Relaxed crystal structures

LaCeSb (I4/mmm), relaxed in PBE:
{"group": "I4/mmm", "cell": {"a": 4.546, "c": 17.963}, "sites": [["Ce", "4c", 0, 0.5, 0], ["La", "4e", 0, 0, 0.3235], ["Sb", "4e", 0, 0, 0.135]]}
